Relaxed surfaces of InGaAs2 (I-42d)

Miller indices refer to the conventional cell with roughly a = 5.9 Å, c = 11.7 Å. A slab's termination, or an adsorbate's site, needn't be the most stable one. Unless it was free, the lattice is the bulk crystal's, which may come from another functional.

A (110) slab (12 As, 6 Ga and 6 In atoms), relaxed in r2SCAN+rVV10:
24
Lattice="7.1565 0 0 -2.3331 6.7655 0 0 0 24.9398" pbc="T T F"
As 2.455 6.042 6.914
As -0.15 2.497 7.118
In 2.163 3.577 7.719
Ga 6.869 0.157 7.751
In 1.345 6.711 9.233
Ga -1.072 3.315 9.251
As -1.119 5.783 9.266
As 3.757 2.555 9.512
As 0.154 2.585 11.285
Ga 2.493 3.324 11.493
As 2.44 5.784 11.474
In -2.252 6.723 11.473
Ga 1.326 6.706 13.447
As 3.607 2.402 13.466
In -1.085 3.341 13.467
As -1.013 5.968 13.655
As 2.591 5.938 15.428
As 0.047 2.4 15.674
In 2.511 3.328 15.706
Ga -2.239 6.698 15.688
In 3.329 0.194 17.22
Ga 5.702 3.54 17.188
As -1.316 5.88 17.822
As 3.621 2.659 18.025

A (102) slab (20 As, 10 Ga and 10 In atoms), relaxed in r2SCAN+rVV10:
40
Lattice="5.8752 0 0 0 16.5498 0 0 0 22.8274" pbc="T T F"
As 4.379 2.238 6.929
As 4.492 6.205 7.027
As 4.171 14.467 7.028
As 4.28 10.164 7.137
In 5.561 0.029 7.658
In 5.567 12.364 7.693
Ga 5.569 4.17 7.753
Ga 5.575 8.23 7.788
In 3.098 2.065 9.258
In 3.077 6.193 9.274
As 1.585 8.358 9.285
Ga 3.067 10.322 9.277
As 1.74 12.395 9.304
Ga 3.097 14.46 9.25
As 1.462 4.124 9.398
As 1.621 16.432 9.402
As 4.491 14.565 11.303
As 4.653 2.035 11.414
As 4.332 10.31 11.414
In 0.1 12.384 11.374
Ga 0.127 16.52 11.365
Ga 0.127 4.099 11.463
As 4.491 6.054 11.525
In 0.1 8.236 11.453
As 1.621 4.187 13.425
As 1.462 16.495 13.429
As 1.74 8.224 13.523
As 1.585 12.261 13.543
In 3.098 2.004 13.569
Ga 3.097 6.159 13.577
Ga 3.067 10.297 13.551
In 3.077 14.426 13.553
Ga 5.575 12.389 15.039
In 5.567 8.255 15.135
Ga 5.569 16.45 15.074
In 5.561 4.041 15.169
As 4.28 10.455 15.69
As 4.171 6.152 15.799
As 4.492 14.415 15.801
As 4.379 1.832 15.898

A (211) slab (16 As, 8 Ga and 8 In atoms), relaxed in r2SCAN+rVV10 with the first 12 atoms held:
32
Lattice="7.1565 0 0 -0.0786 10.9657 0 0 0 24.3381" pbc="T T F"
In 2.333 6.261 10.374
As 7.035 7.165 10.628
Ga 1.167 2.344 11.015
As 5.993 3.086 11.203
Ga 7.078 9.392 11.656
As 4.748 10.053 12.042
In 5.911 5.474 12.296
As 3.457 6.297 12.749
In 4.745 1.557 12.937
As 2.291 2.46 13.192
Ga 3.5 8.605 13.578
As 1.17 9.347 13.766
As 5.609 4.76 7.366
In 0.641 3.417 7.71
As 4.418 0.873 7.824
In 6.964 0.766 8.114
As 3.382 7.759 8.47
Ga 5.46 6.664 8.817
Ga 4.732 3.05 8.983
As 2.458 3.808 9.532
In 3.604 10.098 9.638
As 1.106 10.943 10.204
Ga 2.405 4.623 14.31
As -0.025 5.393 14.711
In 1.423 0.764 14.918
As 6.11 1.531 15.235
In 6.595 7.951 15.152
Ga 5.532 3.81 15.654
As 4.252 8.697 15.994
Ga 4.415 0.161 16.194
As 3.329 3.999 16.575
As 2.704 1.612 17.093

A (116) slab (24 As, 12 Ga and 12 In atoms), relaxed in r2SCAN+rVV10 with the first 16 atoms held:
48
Lattice="8.3088 0 0 0 13.7582 0 0 0 23.6229" pbc="T T F"
In 0 6.231 10.689
Ga 4.154 6.231 10.689
In 2.077 13.111 10.689
Ga 6.232 13.111 10.689
As 1.97 1.948 11.084
As 0.107 8.827 11.084
As 6.338 1.754 11.174
As 4.048 8.633 11.174
Ga 0 2.468 12.449
In 4.154 2.468 12.449
Ga 2.077 9.347 12.449
In 6.232 9.347 12.449
As 4.261 5.064 12.843
As 6.125 11.943 12.843
As 8.202 4.87 12.934
As 2.184 11.749 12.934
As 0.117 2.836 7.309
As 1.96 9.715 7.309
As 4.078 2.627 7.428
As 6.308 9.506 7.428
In 0.804 0.364 7.619
In 1.273 7.244 7.619
Ga 3.459 0.379 7.808
Ga 6.927 7.258 7.808
In 6.286 2.974 8.792
Ga 2.067 3.139 8.807
In 4.1 9.853 8.792
Ga 0.01 10.018 8.807
As 2.204 5.525 9.412
As 6.104 5.614 9.368
As 8.182 12.404 9.412
As 4.283 12.493 9.368
Ga 6.165 5.381 14.273
In 2.108 5.512 14.285
Ga 4.221 12.26 14.273
In 8.278 12.391 14.285
As 4.132 0.946 14.68
As 0.187 1.329 14.701
As 6.254 7.825 14.68
As 1.89 8.208 14.701
Ga 2.315 2.252 15.516
Ga 8.071 9.131 15.516
In 6.203 2.226 15.602
In 4.183 9.105 15.602
As 5.42 4.503 16.522
As 4.966 11.383 16.522
As 2.921 4.327 16.563
As 7.465 11.206 16.563
